Relaxed crystal structures

Bi4MnS7 (C2/m), relaxed in PBE:
{"group": "C2/m", "cell": {"a": 12.957, "b": 3.997, "c": 12.017, "beta": 104.65}, "sites": [["Bi", "4i", 0.12, 0, 0.4242], ["Bi", "4i", 0.3179, 0, 0.1585], ["Mn", "2a", 0, 0, 0], ["S", "2d", 0, 0.5, 0.5], ["S", "4i", 0.0319, 0, 0.8082], ["S", "4i", 0.2556, 0, 0.6404], ["S", "4i", 0.3529, 0, 0.9514]]}

Cs2Mn3S4 (Ibam), relaxed in PBE:
{"group": "Ibam", "cell": {"a": 5.733, "b": 11.387, "c": 14.288}, "sites": [["Cs", "8j", 0.2368, 0.1222, 0], ["Mn", "4b", 0.5, 0, 0.25], ["Mn", "8g", 0, 0.2449, 0.25], ["S", "16k", 0.2303, 0.3671, 0.158]]}

MnS (P4/nmm), relaxed in PBE:
{"group": "P4/nmm", "origin": 2, "cell": {"a": 3.923, "c": 6.064}, "sites": [["Mn", "2a", 0.75, 0.25, 0], ["S", "2c", 0.25, 0.25, 0.2115]]}

K2Mn3S4 (P2/c), relaxed in PBE:
{"group": "P2/c", "cell": {"a": 7.208, "b": 5.582, "c": 11.069, "beta": 112.5}, "sites": [["K", "2f", 0.5, 0.0119, 0.25], ["K", "2b", 0.5, 0.5, 0], ["Mn", "2e", 0, 0.7498, 0.25], ["Mn", "4g", 0.0004, 0.75, 0.9951], ["S", "4g", 0.7963, 0.9818, 0.0671], ["S", "4g", 0.7961, 0.518, 0.3313]]}

BaMn2S3 (Cmcm), relaxed in PBE:
{"group": "Cmcm", "cell": {"a": 8.93, "b": 11.35, "c": 5.391}, "sites": [["Ba", "4c", 0.5, 0.1892, 0.25], ["Mn", "8e", 0.3464, 0.5, 0], ["S", "4c", 0.5, 0.6171, 0.25], ["S", "8g", 0.2072, 0.3815, 0.25]]}

BaMn3S4 (P2/c), relaxed in PBE:
{"group": "P2/c", "cell": {"a": 7.114, "b": 5.462, "c": 10.777, "beta": 111.39}, "sites": [["Ba", "2f", 0.5, 0.0183, 0.25], ["Mn", "2e", 0, 0.7347, 0.25], ["Mn", "4g", 0.0044, 0.7506, 0.995], ["S", "4g", 0.7929, 0.9783, 0.0695], ["S", "4g", 0.7891, 0.515, 0.3331]]}

K2Mn2S3 (P21/m), relaxed in PBE:
{"group": "P2_1/m", "cell": {"a": 7.058, "b": 5.563, "c": 9.398, "beta": 86.5}, "sites": [["K", "2e", 0.5752, 0.25, 0.8767], ["K", "2e", 0.2317, 0.25, 0.4216], ["Mn", "4f", 0.0813, -0.0011, 0.8545], ["S", "2e", 0.1683, 0.25, 0.0469], ["S", "2e", 0.9549, 0.25, 0.6886], ["S", "2e", 0.6717, 0.25, 0.2262]]}

MnS (P-3m1), relaxed in PBE:
{"group": "P-3m1", "cell": {"a": 3.94, "c": 6.977}, "sites": [["Mn", "2d", "1/3", "2/3", 0.1131], ["S", "2d", "1/3", "2/3", 0.7831]]}

Na2Mn2S3 (P21/m), relaxed in PBE:
{"group": "P2_1/m", "cell": {"a": 6.537, "b": 5.487, "c": 9.017, "beta": 80.75}, "sites": [["Na", "2e", 0.596, 0.25, 0.8845], ["Na", "2e", 0.2112, 0.25, 0.3988], ["Mn", "4f", 0.098, 1, 0.8456], ["S", "2e", 0.1803, 0.25, 0.0423], ["S", "2e", 0.9644, 0.25, 0.6773], ["S", "2e", 0.6252, 0.25, 0.2335]]}
